Relaxed structures: bilayer Pd3Pb2Te2

The layers stand free in vacuum.

One layer alone (4 Pb, 6 Pd and 4 Te atoms), relaxed in r2SCAN+rVV10:
14
Lattice="5.885 0 0 0 8.6343 0 0 0 25.92" pbc="T T F"
Te 2.943 1.864 14.037
Te 2.943 6.771 14.037
Pb 0 0 14.602
Pb 0 4.317 14.933
Pd 2.943 4.317 14.97
Pd 1.472 2.161 16.197
Pd 4.413 2.161 16.197
Pd 1.472 6.474 16.197
Pd 4.413 6.474 16.197
Pd 0 0 17.422
Pb 2.943 0 17.45
Pb 2.943 4.317 17.791
Te 0 2.452 18.357
Te 0 6.182 18.357
